Relaxed structures from a DFT study of an adlayer of NH3 on Co/Si-terminated CoSi2(110)

They can include metastable forms and reference structures, such as a clean host or a free molecule. Learned potentials proposed many of the starting structures, and made any amorphous part.

A slab (Co30H18N6Si60), relaxed in rev-vdW-DF2 with the first 54 atoms held:
114
Lattice="11.3475 0 0 -3.7825 10.6985 0 0 0 22.5" pbc="T T F"
Co 0 0 6
Si 6.935 0.446 6
Si 9.456 1.337 6
Co 5.043 1.783 6
Si 0.63 2.229 6
Si 3.152 3.12 6
Co -1.261 3.566 6
Si 5.674 4.012 6
Si 8.195 4.904 6
Co 3.783 5.349 6
Si -0.63 5.795 6
Si 1.891 6.687 6
Co -2.522 7.132 6
Si 4.413 7.578 6
Si 6.935 8.47 6
Co 2.522 8.915 6
Si -1.891 9.361 6
Si 0.63 10.253 6
Si 1.261 0.446 7.891
Co 8.195 0.892 7.891
Si 3.783 1.337 7.891
Si 6.304 2.229 7.891
Co 1.891 2.675 7.891
Si 8.826 3.12 7.891
Si 0 4.012 7.891
Co 6.935 4.458 7.891
Si 2.522 4.904 7.891
Si 5.043 5.795 7.891
Co 0.63 6.241 7.891
Si 7.565 6.687 7.891
Si -1.261 7.578 7.891
Co 5.674 8.024 7.891
Si 1.261 8.47 7.891
Si 3.782 9.361 7.891
Co -0.63 9.807 7.891
Si 6.304 10.253 7.891
Co 0 0 9.783
Si 6.935 0.446 9.783
Si 9.456 1.337 9.783
Co 5.043 1.783 9.783
Si 0.63 2.229 9.783
Si 3.152 3.12 9.783
Co -1.261 3.566 9.783
Si 5.674 4.012 9.783
Si 8.195 4.904 9.783
Co 3.783 5.349 9.783
Si -0.63 5.795 9.783
Si 1.891 6.687 9.783
Co -2.522 7.132 9.783
Si 4.413 7.578 9.783
Si 6.935 8.47 9.783
Co 2.522 8.915 9.783
Si -1.891 9.361 9.783
Si 0.63 10.253 9.783
Co 8.194 0.893 11.611
Co 1.891 2.675 11.61
Co 6.936 4.456 11.611
Co 0.631 6.242 11.61
Co 5.674 8.024 11.608
Co -0.631 9.806 11.61
Si 1.223 0.433 11.738
Si 3.819 1.349 11.739
Si 6.266 2.213 11.74
Si 8.864 3.135 11.739
Si -0.037 4.001 11.739
Si 2.559 4.916 11.738
Si 5.008 5.78 11.738
Si 7.601 6.699 11.738
Si -1.3 7.567 11.739
Si 1.299 8.481 11.739
Si 3.746 9.349 11.738
Si 6.34 10.268 11.739
Si 9.37 1.312 13.548
Si 0.713 2.262 13.545
Si 3.07 3.088 13.547
Si 5.76 4.036 13.547
Si -0.55 5.838 13.545
Si 1.812 6.646 13.55
Si 4.496 7.61 13.542
Si 6.85 8.44 13.543
Si -1.812 9.4 13.549
Si 0.55 10.21 13.544
Si 7.016 0.478 13.551
Si 8.114 4.871 13.55
Co 11.345 0.004 13.694
Co 5.04 1.778 13.695
Co -1.258 3.571 13.695
Co 3.787 5.346 13.694
Co 8.822 7.136 13.694
Co 2.525 8.912 13.695
N 4.989 1.773 15.797
N -1.208 3.574 15.796
N 3.821 5.374 15.797
N 8.807 7.123 15.796
N 2.53 8.921 15.796
N 7.541 10.682 15.797
H 10.422 0.341 16.136
H 4.429 0.974 16.117
H -0.681 4.394 16.12
H 4.72 5.005 16.13
H 7.847 7.253 16.135
H 1.988 8.122 16.146
H 3.493 8.857 16.144
H 0.735 0.566 16.168
H 5.938 1.7 16.179
H 4.553 2.619 16.177
H -0.736 2.745 16.172
H 9.188 3.606 16.18
H 3.056 4.805 16.177
H -2.19 6.242 16.185
H 3.731 6.326 16.166
H -1.947 7.881 16.153
H 7.65 9.734 16.172
H 2.11 9.771 16.184

A slab (Co30H24N8Si60), relaxed in rev-vdW-DF2 with the first 54 atoms held:
122
Lattice="11.3475 0 0 -3.7825 10.6985 0 0 0 22.5" pbc="T T F"
Co 0 0 6
Si 6.935 0.446 6
Si 9.456 1.337 6
Co 5.043 1.783 6
Si 0.63 2.229 6
Si 3.152 3.12 6
Co -1.261 3.566 6
Si 5.674 4.012 6
Si 8.195 4.904 6
Co 3.783 5.349 6
Si -0.63 5.795 6
Si 1.891 6.687 6
Co -2.522 7.132 6
Si 4.413 7.578 6
Si 6.935 8.47 6
Co 2.522 8.915 6
Si -1.891 9.361 6
Si 0.63 10.253 6
Si 1.261 0.446 7.891
Co 8.195 0.892 7.891
Si 3.783 1.337 7.891
Si 6.304 2.229 7.891
Co 1.891 2.675 7.891
Si 8.826 3.12 7.891
Si 0 4.012 7.891
Co 6.935 4.458 7.891
Si 2.522 4.904 7.891
Si 5.043 5.795 7.891
Co 0.63 6.241 7.891
Si 7.565 6.687 7.891
Si -1.261 7.578 7.891
Co 5.674 8.024 7.891
Si 1.261 8.47 7.891
Si 3.782 9.361 7.891
Co -0.63 9.807 7.891
Si 6.304 10.253 7.891
Co 0 0 9.783
Si 6.935 0.446 9.783
Si 9.456 1.337 9.783
Co 5.043 1.783 9.783
Si 0.63 2.229 9.783
Si 3.152 3.12 9.783
Co -1.261 3.566 9.783
Si 5.674 4.012 9.783
Si 8.195 4.904 9.783
Co 3.783 5.349 9.783
Si -0.63 5.795 9.783
Si 1.891 6.687 9.783
Co -2.522 7.132 9.783
Si 4.413 7.578 9.783
Si 6.935 8.47 9.783
Co 2.522 8.915 9.783
Si -1.891 9.361 9.783
Si 0.63 10.253 9.783
Co 8.195 0.882 11.624
Co 1.897 2.668 11.6
Co 0.618 6.25 11.59
Co 5.673 8.03 11.622
Co -0.634 9.803 11.594
Si 1.224 0.432 11.719
Si 3.81 1.336 11.72
Si 6.276 2.192 11.732
Si 8.875 3.093 11.711
Si -0.017 4.001 11.718
Si 2.536 4.912 11.716
Si 4.992 5.806 11.733
Si 7.587 6.74 11.718
Si -1.295 7.576 11.73
Si 1.295 8.491 11.715
Si 3.741 9.348 11.741
Si 6.343 10.264 11.742
Co 6.928 4.458 11.754
Si 8.39 4.977 13.354
Si 9.381 1.31 13.549
Si 0.729 2.234 13.523
Si 3.062 3.079 13.548
Si 5.548 3.977 13.516
Si 1.784 6.706 13.499
Si 4.482 7.601 13.536
Si -1.815 9.435 13.519
Si 0.539 10.165 13.529
Si 7 0.481 13.556
Si -0.503 5.828 13.553
Si 6.863 8.426 13.57
Co 11.344 0.002 13.699
Co 5.012 1.733 13.661
Co -1.222 3.551 13.682
Co 3.71 5.376 13.672
Co -2.498 7.164 13.706
Co 2.523 8.909 13.707
N 6.382 4.287 15.439
H 6.756 5.25 15.453
H 7.165 3.628 15.56
N 0.017 0.011 15.801
N 4.849 1.569 15.788
N -1.101 3.539 15.799
N 3.413 5.356 15.786
N -2.133 7.336 15.807
N 2.529 8.907 15.81
H 4.394 0.655 15.925
H 2.448 5.695 15.893
H -1.718 8.269 15.949
H -0.109 3.456 16.055
H -1.408 6.662 16.09
H 5.708 7.683 16.109
H 2.914 9.8 16.14
H 10.477 0.389 16.153
H 0.789 0.589 16.152
H 4.215 2.259 16.213
H 9.741 2.739 16.2
H 5.7 4.169 16.197
H -1.462 4.393 16.239
H 3.403 4.404 16.172
H 3.107 8.16 16.21
H 1.573 8.806 16.168
H 7.683 9.764 16.187
H 5.739 1.558 16.305
H 4.029 5.963 16.357
H 8.408 7.242 16.437
N 5.399 7.432 17.067
H 6.194 7 17.552
H 5.216 8.314 17.557

A slab (Co30H24N8Si60), relaxed in rev-vdW-DF2 with the first 54 atoms held:
122
Lattice="11.3475 0 0 -3.7825 10.6985 0 0 0 22.5" pbc="T T F"
Co 0 0 6
Si 6.935 0.446 6
Si 9.456 1.337 6
Co 5.043 1.783 6
Si 0.63 2.229 6
Si 3.152 3.12 6
Co -1.261 3.566 6
Si 5.674 4.012 6
Si 8.195 4.904 6
Co 3.783 5.349 6
Si -0.63 5.795 6
Si 1.891 6.687 6
Co -2.522 7.132 6
Si 4.413 7.578 6
Si 6.935 8.47 6
Co 2.522 8.915 6
Si -1.891 9.361 6
Si 0.63 10.253 6
Si 1.261 0.446 7.891
Co 8.195 0.892 7.891
Si 3.783 1.337 7.891
Si 6.304 2.229 7.891
Co 1.891 2.675 7.891
Si 8.826 3.12 7.891
Si 0 4.012 7.891
Co 6.935 4.458 7.891
Si 2.522 4.904 7.891
Si 5.043 5.795 7.891
Co 0.63 6.241 7.891
Si 7.565 6.687 7.891
Si -1.261 7.578 7.891
Co 5.674 8.024 7.891
Si 1.261 8.47 7.891
Si 3.782 9.361 7.891
Co -0.63 9.807 7.891
Si 6.304 10.253 7.891
Co 0 0 9.783
Si 6.935 0.446 9.783
Si 9.456 1.337 9.783
Co 5.043 1.783 9.783
Si 0.63 2.229 9.783
Si 3.152 3.12 9.783
Co -1.261 3.566 9.783
Si 5.674 4.012 9.783
Si 8.195 4.904 9.783
Co 3.783 5.349 9.783
Si -0.63 5.795 9.783
Si 1.891 6.687 9.783
Co -2.522 7.132 9.783
Si 4.413 7.578 9.783
Si 6.935 8.47 9.783
Co 2.522 8.915 9.783
Si -1.891 9.361 9.783
Si 0.63 10.253 9.783
Co 1.877 2.655 11.596
Co 6.96 4.444 11.613
Si 2.497 4.87 11.623
Si 5.095 5.796 11.63
Co -0.621 9.809 11.595
Si 1.253 0.436 11.708
Si 3.808 1.344 11.723
Si 6.255 2.242 11.715
Si 8.858 3.141 11.728
Si -0.024 3.981 11.701
Co 0.617 6.251 11.714
Si 7.605 6.677 11.724
Si -1.304 7.604 11.694
Co 5.684 8.042 11.729
Si 1.278 8.49 11.698
Si 3.759 9.336 11.693
Si 6.347 10.289 11.71
Co 8.203 0.895 11.753
Si 6.76 0.385 13.376
Co 3.839 5.238 13.403
Si -0.775 5.794 13.369
Si 7.037 8.582 13.419
Si 9.571 1.353 13.519
Si 0.707 2.313 13.54
Si 3.075 3.101 13.505
Si 2.011 6.614 13.482
Si 4.362 7.491 13.535
Si -1.77 9.357 13.516
Si 0.536 10.221 13.538
Si 5.756 4.001 13.564
Si 8.098 4.877 13.562
Co 0.105 0.037 13.675
Co 5.012 1.772 13.717
Co -1.252 3.591 13.673
Co 8.807 7.149 13.712
Co 2.51 8.859 13.661
H 1.246 4.854 15.167
H 6.101 6.58 15.191
N 1.518 5.833 15.384
N 5.25 7.122 15.438
N 8.79 0.928 15.473
H 4.807 10.614 15.462
H 7.899 1.429 15.619
N 0.473 0.157 15.808
N 4.724 1.964 15.799
N 10 3.742 15.811
N -2.562 7.275 15.842
N 2.213 8.943 15.77
H 2.381 5.777 15.947
H 0.761 6.285 15.923
H -2.358 10.469 15.907
H 4.36 2.907 15.997
H -1.161 4.724 16.05
H 4.642 6.48 15.969
H 5.525 7.934 16.018
H 1.223 8.73 15.96
H 0.536 1.135 16.127
H 4.018 1.284 16.106
H 2.352 9.914 16.076
H 9.444 1.134 16.239
H 9.057 3.54 16.166
H -1.639 7.57 16.186
H 8.111 7.985 16.159
H -0.662 3.179 16.336
H 8.533 6.392 16.305
H 5.565 1.832 16.373
H 2.794 8.351 16.379
H 7.427 10.334 16.455

A slab (Co30H24N8Si60), relaxed in rev-vdW-DF2 with the first 54 atoms held:
122
Lattice="11.3475 0 0 -3.7825 10.6985 0 0 0 22.5" pbc="T T F"
Co 0 0 6
Si 6.935 0.446 6
Si 9.456 1.337 6
Co 5.043 1.783 6
Si 0.63 2.229 6
Si 3.152 3.12 6
Co -1.261 3.566 6
Si 5.674 4.012 6
Si 8.195 4.904 6
Co 3.783 5.349 6
Si -0.63 5.795 6
Si 1.891 6.687 6
Co -2.522 7.132 6
Si 4.413 7.578 6
Si 6.935 8.47 6
Co 2.522 8.915 6
Si -1.891 9.361 6
Si 0.63 10.253 6
Si 1.261 0.446 7.891
Co 8.195 0.892 7.891
Si 3.783 1.337 7.891
Si 6.304 2.229 7.891
Co 1.891 2.675 7.891
Si 8.826 3.12 7.891
Si 0 4.012 7.891
Co 6.935 4.458 7.891
Si 2.522 4.904 7.891
Si 5.043 5.795 7.891
Co 0.63 6.241 7.891
Si 7.565 6.687 7.891
Si -1.261 7.578 7.891
Co 5.674 8.024 7.891
Si 1.261 8.47 7.891
Si 3.782 9.361 7.891
Co -0.63 9.807 7.891
Si 6.304 10.253 7.891
Co 0 0 9.783
Si 6.935 0.446 9.783
Si 9.456 1.337 9.783
Co 5.043 1.783 9.783
Si 0.63 2.229 9.783
Si 3.152 3.12 9.783
Co -1.261 3.566 9.783
Si 5.674 4.012 9.783
Si 8.195 4.904 9.783
Co 3.783 5.349 9.783
Si -0.63 5.795 9.783
Si 1.891 6.687 9.783
Co -2.522 7.132 9.783
Si 4.413 7.578 9.783
Si 6.935 8.47 9.783
Co 2.522 8.915 9.783
Si -1.891 9.361 9.783
Si 0.63 10.253 9.783
Co 8.188 0.894 11.625
Co 1.885 2.652 11.6
Si 2.489 4.87 11.618
Si 5.082 5.813 11.624
Co -0.651 9.803 11.591
Si 1.226 0.438 11.724
Si 3.804 1.331 11.708
Si 6.261 2.174 11.74
Si 8.878 3.094 11.721
Si -0.021 3.973 11.707
Co 6.946 4.426 11.729
Co 0.618 6.248 11.704
Si 7.589 6.69 11.694
Si -1.303 7.6 11.708
Co 5.681 8.057 11.728
Si 1.275 8.497 11.689
Si 3.736 9.377 11.73
Si 6.327 10.319 11.709
Si 8.284 4.943 13.427
Co 3.801 5.298 13.402
Si -0.7 5.77 13.412
Si 7.088 8.568 13.369
Si 9.376 1.296 13.549
Si 0.733 2.287 13.529
Si 3.107 3.118 13.527
Si 5.587 3.934 13.53
Si 1.97 6.686 13.507
Si 4.341 7.507 13.518
Si -1.796 9.437 13.546
Si 0.547 10.174 13.487
Si 7.006 0.49 13.58
Co 0.018 0.055 13.699
Co 4.987 1.695 13.665
Co -1.238 3.548 13.703
Co -2.525 7.16 13.705
Co 2.494 8.909 13.656
H 1.223 4.94 15.234
N 1.574 5.893 15.436
H 6.143 7.223 15.375
N 6.305 4.054 15.525
N 5.187 7.603 15.492
H 6.871 3.211 15.713
H 6.901 4.887 15.657
N 0.08 0.086 15.814
N 4.603 1.599 15.772
N 10.048 3.425 15.838
N -2.196 7.29 15.844
N 2.39 9.032 15.777
H 3.974 0.788 15.856
H 2.486 5.776 15.91
H 5.27 8.558 15.878
H 0.897 6.379 16.047
H -1.564 8.095 15.979
H 1.401 9.19 16.015
H 0.707 0.846 16.106
H 4.069 2.41 16.117
H 9.466 2.612 16.084
H 4.661 6.992 16.135
H 2.918 9.867 16.066
H 10.499 0.26 16.219
H -0.366 3.272 16.242
H 5.496 4.105 16.16
H -1.706 6.458 16.202
H -3.334 9.916 16.216
H 9.638 4.247 16.301
H 5.405 1.435 16.395
H 8.328 7.436 16.446
H 2.719 8.246 16.353

A slab (Co30H27N9Si60), relaxed in rev-vdW-DF2 with the first 54 atoms held:
126
Lattice="11.3475 0 0 -3.7825 10.6985 0 0 0 22.5" pbc="T T F"
Co 0 0 6
Si 6.935 0.446 6
Si 9.456 1.337 6
Co 5.043 1.783 6
Si 0.63 2.229 6
Si 3.152 3.12 6
Co -1.261 3.566 6
Si 5.674 4.012 6
Si 8.195 4.904 6
Co 3.783 5.349 6
Si -0.63 5.795 6
Si 1.891 6.687 6
Co -2.522 7.132 6
Si 4.413 7.578 6
Si 6.935 8.47 6
Co 2.522 8.915 6
Si -1.891 9.361 6
Si 0.63 10.253 6
Si 1.261 0.446 7.891
Co 8.195 0.892 7.891
Si 3.783 1.337 7.891
Si 6.304 2.229 7.891
Co 1.891 2.675 7.891
Si 8.826 3.12 7.891
Si 0 4.012 7.891
Co 6.935 4.458 7.891
Si 2.522 4.904 7.891
Si 5.043 5.795 7.891
Co 0.63 6.241 7.891
Si 7.565 6.687 7.891
Si -1.261 7.578 7.891
Co 5.674 8.024 7.891
Si 1.261 8.47 7.891
Si 3.782 9.361 7.891
Co -0.63 9.807 7.891
Si 6.304 10.253 7.891
Co 0 0 9.783
Si 6.935 0.446 9.783
Si 9.456 1.337 9.783
Co 5.043 1.783 9.783
Si 0.63 2.229 9.783
Si 3.152 3.12 9.783
Co -1.261 3.566 9.783
Si 5.674 4.012 9.783
Si 8.195 4.904 9.783
Co 3.783 5.349 9.783
Si -0.63 5.795 9.783
Si 1.891 6.687 9.783
Co -2.522 7.132 9.783
Si 4.413 7.578 9.783
Si 6.935 8.47 9.783
Co 2.522 8.915 9.783
Si -1.891 9.361 9.783
Si 0.63 10.253 9.783
Co 8.189 0.891 11.623
Co 1.885 2.65 11.597
Si 2.487 4.869 11.616
Si 5.086 5.814 11.623
Co -0.657 9.807 11.589
Si 1.222 0.438 11.728
Si 3.806 1.335 11.708
Si 6.265 2.172 11.741
Si 8.879 3.094 11.722
Si -0.023 3.971 11.709
Co 6.95 4.427 11.729
Co 0.614 6.244 11.701
Si 7.59 6.691 11.698
Si -1.303 7.599 11.709
Co 5.68 8.06 11.732
Si 1.267 8.497 11.684
Si 3.731 9.377 11.736
Si 6.33 10.318 11.712
Si 8.289 4.933 13.435
Co 3.799 5.302 13.396
Si -0.698 5.769 13.418
Si 7.086 8.572 13.379
Si 9.374 1.298 13.538
Si 0.738 2.287 13.521
Si 3.106 3.119 13.527
Si 5.586 3.939 13.525
Si 1.967 6.684 13.499
Si 4.333 7.511 13.517
Si -1.797 9.432 13.544
Si 0.542 10.189 13.479
Si 7.009 0.484 13.589
Co 0.015 0.064 13.719
Co 4.992 1.704 13.667
Co -1.233 3.535 13.718
Co -2.525 7.158 13.704
Co 2.474 8.906 13.652
H 1.331 4.902 15.214
N 1.593 5.88 15.434
H 6.112 7.284 15.415
N 6.272 4.125 15.527
N 5.155 7.673 15.488
H 6.838 4.981 15.638
H 6.866 3.311 15.747
N 0.185 0.132 15.826
N 4.614 1.615 15.776
N -1.182 3.476 15.85
H 5.239 8.654 15.8
N 2.262 8.982 15.771
H 4.009 0.787 15.87
H 2.497 5.829 15.935
N -2.213 7.291 15.851
H 0.98 0.744 16.039
H 0.862 6.305 16.028
H -1.599 8.109 15.991
H 1.249 9.019 15.956
H 8.263 0.771 16.12
H 4.055 2.415 16.107
H 2.663 9.868 16.104
H 9.771 2.607 16.239
H -0.218 3.541 16.2
H 5.453 4.169 16.15
H -1.707 6.47 16.212
H 4.616 7.114 16.167
H -3.379 9.908 16.217
H 10.703 0.496 16.318
H 9.636 4.255 16.261
H 5.416 1.484 16.408
H 8.305 7.419 16.45
H 2.653 8.235 16.362
N 8.657 0.878 17.075
H 4.845 10.658 17.532
H 8.021 1.482 17.608

A slab (Co30H27N9Si60), relaxed in rev-vdW-DF2 with the first 54 atoms held:
126
Lattice="11.3475 0 0 -3.7825 10.6985 0 0 0 22.5" pbc="T T F"
Co 0 0 6
Si 6.935 0.446 6
Si 9.456 1.337 6
Co 5.043 1.783 6
Si 0.63 2.229 6
Si 3.152 3.12 6
Co -1.261 3.566 6
Si 5.674 4.012 6
Si 8.195 4.904 6
Co 3.783 5.349 6
Si -0.63 5.795 6
Si 1.891 6.687 6
Co -2.522 7.132 6
Si 4.413 7.578 6
Si 6.935 8.47 6
Co 2.522 8.915 6
Si -1.891 9.361 6
Si 0.63 10.253 6
Si 1.261 0.446 7.891
Co 8.195 0.892 7.891
Si 3.783 1.337 7.891
Si 6.304 2.229 7.891
Co 1.891 2.675 7.891
Si 8.826 3.12 7.891
Si 0 4.012 7.891
Co 6.935 4.458 7.891
Si 2.522 4.904 7.891
Si 5.043 5.795 7.891
Co 0.63 6.241 7.891
Si 7.565 6.687 7.891
Si -1.261 7.578 7.891
Co 5.674 8.024 7.891
Si 1.261 8.47 7.891
Si 3.782 9.361 7.891
Co -0.63 9.807 7.891
Si 6.304 10.253 7.891
Co 0 0 9.783
Si 6.935 0.446 9.783
Si 9.456 1.337 9.783
Co 5.043 1.783 9.783
Si 0.63 2.229 9.783
Si 3.152 3.12 9.783
Co -1.261 3.566 9.783
Si 5.674 4.012 9.783
Si 8.195 4.904 9.783
Co 3.783 5.349 9.783
Si -0.63 5.795 9.783
Si 1.891 6.687 9.783
Co -2.522 7.132 9.783
Si 4.413 7.578 9.783
Si 6.935 8.47 9.783
Co 2.522 8.915 9.783
Si -1.891 9.361 9.783
Si 0.63 10.253 9.783
Si 3.725 1.321 11.599
Si 6.364 2.252 11.593
Si 2.464 4.887 11.599
Si 5.103 5.818 11.593
Si 1.202 8.453 11.598
Si 3.842 9.384 11.594
Si 1.222 0.416 11.71
Co 8.23 0.903 11.704
Co 1.857 2.665 11.704
Si 8.877 3.12 11.712
Si -0.039 3.982 11.71
Co 6.969 4.469 11.703
Co 0.596 6.231 11.705
Si 7.617 6.686 11.712
Si -1.3 7.549 11.71
Co 5.709 8.036 11.704
Co -0.664 9.798 11.704
Si 6.356 10.252 11.711
Co 4.996 1.944 13.355
Co 3.735 5.51 13.355
Co 2.473 9.075 13.355
Si 6.811 0.558 13.526
Si 9.541 1.288 13.454
Si 0.596 2.14 13.454
Si 3.189 3.287 13.511
Si 5.551 4.124 13.528
Si 8.276 4.853 13.457
Si -0.668 5.704 13.451
Si 1.928 6.854 13.51
Si 4.29 7.69 13.525
Si 7.019 8.421 13.455
Si -1.925 9.27 13.454
Si 0.667 10.42 13.512
Co -1.237 3.502 13.751
Co -2.498 7.068 13.751
Co -3.759 10.634 13.751
H 2.671 0.501 15.192
H 7.69 2.294 15.202
H 1.402 4.052 15.192
H 6.441 5.853 15.21
H 0.151 7.64 15.185
H 5.19 9.421 15.199
N 3.608 0.124 15.429
N 2.345 3.693 15.431
N 1.079 7.248 15.428
N 4.696 8.544 15.448
N 7.226 1.401 15.45
N 5.952 4.971 15.453
H 4.176 0.889 15.829
H 2.903 4.47 15.821
H 1.654 7.999 15.842
H 3.775 8.787 15.846
H 6.309 1.616 15.872
N 10.121 3.438 15.917
H 5.031 5.209 15.854
N 8.864 7.007 15.917
N -3.71 10.582 15.918
H 7.826 0.888 16.118
H 2.246 2.929 16.12
H 6.527 4.449 16.136
H 0.948 6.473 16.1
H 5.268 8.022 16.134
H -0.288 10.053 16.11
H 0.63 0.658 16.306
H 10.404 2.511 16.268
H 9.192 3.636 16.318
H -0.582 4.125 16.334
H 9.123 6.074 16.27
H 7.941 7.232 16.317
H -1.82 7.677 16.332
H -3.288 9.708 16.267
H 6.705 10.655 16.35

A slab (Co30H27N9Si60), relaxed in rev-vdW-DF2 with the first 54 atoms held:
126
Lattice="11.3475 0 0 -3.7825 10.6985 0 0 0 22.5" pbc="T T F"
Co 0 0 6
Si 6.935 0.446 6
Si 9.456 1.337 6
Co 5.043 1.783 6
Si 0.63 2.229 6
Si 3.152 3.12 6
Co -1.261 3.566 6
Si 5.674 4.012 6
Si 8.195 4.904 6
Co 3.783 5.349 6
Si -0.63 5.795 6
Si 1.891 6.687 6
Co -2.522 7.132 6
Si 4.413 7.578 6
Si 6.935 8.47 6
Co 2.522 8.915 6
Si -1.891 9.361 6
Si 0.63 10.253 6
Si 1.261 0.446 7.891
Co 8.195 0.892 7.891
Si 3.783 1.337 7.891
Si 6.304 2.229 7.891
Co 1.891 2.675 7.891
Si 8.826 3.12 7.891
Si 0 4.012 7.891
Co 6.935 4.458 7.891
Si 2.522 4.904 7.891
Si 5.043 5.795 7.891
Co 0.63 6.241 7.891
Si 7.565 6.687 7.891
Si -1.261 7.578 7.891
Co 5.674 8.024 7.891
Si 1.261 8.47 7.891
Si 3.782 9.361 7.891
Co -0.63 9.807 7.891
Si 6.304 10.253 7.891
Co 0 0 9.783
Si 6.935 0.446 9.783
Si 9.456 1.337 9.783
Co 5.043 1.783 9.783
Si 0.63 2.229 9.783
Si 3.152 3.12 9.783
Co -1.261 3.566 9.783
Si 5.674 4.012 9.783
Si 8.195 4.904 9.783
Co 3.783 5.349 9.783
Si -0.63 5.795 9.783
Si 1.891 6.687 9.783
Co -2.522 7.132 9.783
Si 4.413 7.578 9.783
Si 6.935 8.47 9.783
Co 2.522 8.915 9.783
Si -1.891 9.361 9.783
Si 0.63 10.253 9.783
Si 3.703 1.325 11.588
Si 6.345 2.23 11.633
Co 1.861 2.675 11.618
Si 2.42 4.879 11.552
Co 0.593 6.244 11.618
Si 1.193 8.429 11.58
Si 1.206 0.453 11.712
Co 8.222 0.894 11.739
Si 8.867 3.143 11.711
Si -0.045 4.007 11.728
Co 6.958 4.461 11.741
Si 5.051 5.789 11.666
Si 7.601 6.69 11.722
Si -1.309 7.554 11.713
Co 5.687 8.011 11.735
Si 3.803 9.37 11.662
Co -0.667 9.804 11.702
Si 6.336 10.253 11.705
Si 9.585 1.423 13.409
Co 4.988 1.711 13.365
Si 5.473 3.926 13.422
Co 3.601 5.218 13.366
Si 4.233 7.426 13.445
Co 2.43 8.79 13.399
Si -1.96 9.334 13.431
Si 6.784 0.331 13.478
Si 0.729 2.252 13.514
Si 8.298 4.92 13.473
Si -0.566 5.845 13.508
Si 6.999 8.521 13.46
Si 0.679 10.198 13.568
Co -0.003 0.026 13.717
Si 3.114 2.988 13.656
Co -1.208 3.587 13.743
Si 1.801 6.615 13.675
Co 8.824 7.132 13.725
H 5.965 6.769 15.204
N 5.024 7.178 15.345
H 4.708 10.409 15.265
N 7.592 0.212 15.386
N 5.963 3.896 15.463
N 0.076 10.379 15.541
H 3.511 0.652 15.599
H 6.947 4.162 15.638
H 5.825 2.894 15.672
H 7.807 1.131 15.803
N -0.847 3.727 15.846
H -0.677 9.719 15.785
N 0.134 0.162 15.85
H 2.916 4.745 15.892
H 4.438 6.527 15.908
N -2.327 7.092 15.858
H 5.167 8.061 15.857
H 5.312 4.446 16.047
H -0.496 4.675 16.042
H 2.136 8.238 16.037
H 3.19 10.363 16.013
H 0.953 0.733 16.1
H -0.094 3.081 16.118
H -1.329 7.18 16.093
H 8.695 6.193 16.239
H 0.88 10.242 16.174
H 10.658 0.624 16.26
H 7.795 9.947 16.315
H 9.686 3.551 16.447
H 8.51 7.836 16.355
N 3.255 5.071 16.818
N 2.197 8.706 16.966
H 2.528 5.708 17.164
H 3.249 4.256 17.44
H 3.031 8.341 17.438
H 1.395 8.376 17.516
